Relaxed structures: Fm-3m Ir2P(111) on P21/c La2SiO5(100)

4 cells of Ir2P(111) on 1 of La2SiO5(100), with [1-21] along [001]; the film is strained by +3.5% and −4.1% in the plane and +0.9% along its normal. The learned potential PET-MAD placed the film on the substrate, for up to three pairs of terminations. DFT then relaxed up to 6 Å on each side of the interface, with the rest of the substrate held and the rest of the film rigid, and the same atoms of each slab alone.

The interface (32 Ir, 24 La, 60 O, 16 P and 12 Si atoms), relaxed in r2SCAN+rVV10:
144
Lattice="7.0117 0 0 0 7.5015 0 0 0 51.2" pbc="T T F"
O 5.381 4.184 6.822
La 3.077 4.416 6.841
La 6.583 6.833 6.839
O 1.875 7.061 6.819
O 6.694 1.685 6.872
O 3.188 2.057 6.862
Si 2.995 0.573 7.452
Si 6.502 3.172 7.456
O 0.812 4.177 7.489
O 4.316 7.069 7.488
O 2.751 0.82 9.095
O 6.256 2.931 9.099
O 3.131 4.634 9.092
O 6.638 6.611 9.091
La 0.793 4.695 9.975
La 4.298 6.557 9.973
La 0.518 1.007 10.218
La 4.025 2.742 10.222
O 5.261 0.927 11.103
O 1.755 2.817 11.105
O 5.526 4.762 11.172
O 2.02 6.491 11.172
O 0.614 0.531 12.684
O 4.12 3.22 12.684
Si 5.333 4.335 12.736
Si 1.827 6.917 12.736
O 3.093 0.281 13.313
O 6.598 3.47 13.313
La 5.428 1.155 13.531
La 1.922 2.596 13.531
O 1.589 5.646 13.691
O 5.095 5.607 13.691
O 0.286 1.856 15.321
O 3.792 1.895 15.321
La 6.964 4.905 15.481
La 3.458 6.347 15.481
O 2.288 4.032 15.698
O 5.793 7.221 15.698
Si 0.047 0.585 16.276
Si 3.553 3.166 16.276
O 4.766 4.281 16.328
O 1.26 6.971 16.328
O 6.862 0.994 17.853
O 3.356 2.757 17.853
O 0.116 4.699 17.909
O 3.622 6.553 17.909
La 4.862 4.686 18.802
La 1.357 6.566 18.802
La 4.567 0.935 19.004
La 1.062 2.816 19.004
O 2.303 0.948 19.897
O 5.808 2.802 19.897
O 2.568 4.744 19.953
O 6.074 6.508 19.953
O 4.664 0.531 21.478
O 1.158 3.22 21.478
Si 2.371 4.335 21.529
Si 5.877 6.917 21.529
O 0.131 0.281 22.107
O 3.637 3.47 22.107
La 2.466 1.155 22.325
La 5.972 2.596 22.325
O 2.132 5.607 22.485
O 5.638 5.646 22.485
O 0.83 1.895 24.115
O 4.335 1.856 24.115
La 4.002 4.905 24.275
La 0.496 6.347 24.275
O 6.337 4.032 24.492
O 2.831 7.221 24.492
Si 4.097 0.585 25.07
Si 0.591 3.166 25.07
O 1.804 4.281 25.121
O 5.31 6.971 25.121
O 3.879 0.982 26.649
O 0.403 2.743 26.633
O 4.164 4.731 26.714
O 0.652 6.592 26.722
La 1.899 4.755 27.536
La 5.412 6.53 27.674
La 1.593 0.958 27.845
La 5.113 2.813 27.775
O 6.291 0.97 28.677
O 2.762 2.872 28.663
O 6.724 4.549 28.654
O 3.157 6.647 28.899
O 5.066 3.387 30.221
O 1.549 0.514 30.338
Si 6.291 4.483 30.251
Si 2.874 7.049 30.477
O 5.928 6.01 30.587
La 6.32 0.805 31.044
La 2.81 3.122 30.965
O 3.917 0.659 31.13
O 0.464 3.685 31.09
O 2.834 5.648 31.308
Ir 0.191 3.36 33.24
Ir 3.708 5.277 33.234
Ir 3.701 1.303 33.264
P 4.815 3.286 33.635
Ir 0.171 7.006 33.683
P 1.31 1.471 34.026
P 1.466 5.15 34.091
P 4.92 7.028 34.199
Ir 2.61 3.257 34.835
Ir 5.919 1.608 34.916
Ir 5.836 4.978 34.948
Ir 2.536 7.084 34.993
Ir 1.217 5.118 36.428
Ir 1.218 1.468 36.455
Ir 4.792 7.06 36.522
Ir 4.66 3.273 36.643
P 5.9 1.436 37.316
P 2.374 3.291 37.317
P 5.874 5.149 37.316
P 2.324 7.044 37.319
Ir 3.486 1.375 38.131
Ir 0.02 3.303 38.128
Ir 3.489 5.208 38.122
Ir 0.042 7.035 38.097
Ir 5.785 1.417 39.725
Ir 2.28 3.293 39.725
Ir 5.785 5.168 39.725
Ir 2.28 7.043 39.725
P 3.432 1.418 40.52
P 6.938 3.293 40.52
P 3.432 5.169 40.52
P 6.938 7.044 40.52
Ir 1.059 1.416 41.351
Ir 4.565 3.292 41.351
Ir 1.059 5.167 41.351
Ir 4.565 7.042 41.351
Ir 3.297 1.417 42.886
Ir 6.803 3.292 42.886
Ir 3.297 5.168 42.886
Ir 6.803 7.043 42.886
P 0.898 1.417 43.816
P 4.404 3.292 43.816
P 0.898 5.168 43.816
P 4.404 7.043 43.816
Ir 5.589 1.416 44.463
Ir 2.083 3.292 44.463
Ir 5.589 5.167 44.463
Ir 2.083 7.042 44.463

The strained slab of Fm-3m Ir2P(111) alone (32 Ir and 16 P atoms), relaxed in r2SCAN+rVV10:
48
Lattice="7.0117 0 0 0 7.5015 0 0 0 25.6" pbc="T T F"
Ir 3.616 1.389 7.283
Ir 0.11 3.264 7.283
Ir 3.616 5.14 7.283
Ir 0.11 7.015 7.283
P 1.282 1.389 7.984
P 4.787 3.264 7.984
P 1.282 5.14 7.984
P 4.787 7.015 7.984
Ir 5.921 1.389 8.821
Ir 2.415 3.264 8.821
Ir 5.921 5.139 8.821
Ir 2.415 7.015 8.821
Ir 1.163 1.389 10.385
Ir 4.668 3.264 10.385
Ir 1.163 5.139 10.385
Ir 4.668 7.015 10.385
P 5.806 1.389 11.209
P 2.3 3.264 11.209
P 5.806 5.139 11.209
P 2.3 7.015 11.209
Ir 3.45 1.389 11.989
Ir 6.956 3.264 11.989
Ir 3.45 5.139 11.989
Ir 6.956 7.015 11.989
Ir 5.731 1.389 13.6
Ir 2.226 3.264 13.6
Ir 5.731 5.139 13.6
Ir 2.226 7.015 13.6
P 3.378 1.389 14.394
P 6.884 3.265 14.394
P 3.378 5.14 14.394
P 6.884 7.016 14.394
Ir 1.005 1.388 15.226
Ir 4.511 3.263 15.226
Ir 1.005 5.138 15.226
Ir 4.511 7.014 15.226
Ir 3.243 1.389 16.761
Ir 6.749 3.264 16.761
Ir 3.243 5.139 16.761
Ir 6.749 7.015 16.761
P 0.845 1.388 17.691
P 4.35 3.264 17.691
P 0.845 5.139 17.691
P 4.35 7.014 17.691
Ir 5.535 1.388 18.337
Ir 2.029 3.263 18.337
Ir 5.535 5.138 18.337
Ir 2.029 7.014 18.337
